Relaxed crystal structures

K3GaO3 (C2/m), relaxed in HSE06:
{"group": "C2/m", "cell": {"a": 7.09, "b": 11.166, "c": 6.513, "beta": 101.75}, "sites": [["K", "4g", 0, 0.1953, 0], ["K", "4h", 0, 0.2584, 0.5], ["K", "4i", 0.373, 0, 0.1482], ["Ga", "4i", 0.1692, 0, 0.6476], ["O", "4i", 0.1002, 0, 0.3464], ["O", "8j", 0.2089, 0.3646, 0.2349]]}

Sc3GaO6 (Ia-3), relaxed in HSE06:
{"group": "Ia-3", "cell": {"a": 9.691}, "sites": [["Ga", "8b", 0.25, 0.25, 0.25], ["Sc", "24d", 0.9618, 0, 0.25], ["O", "48e", 0.3872, 0.1593, 0.38]]}
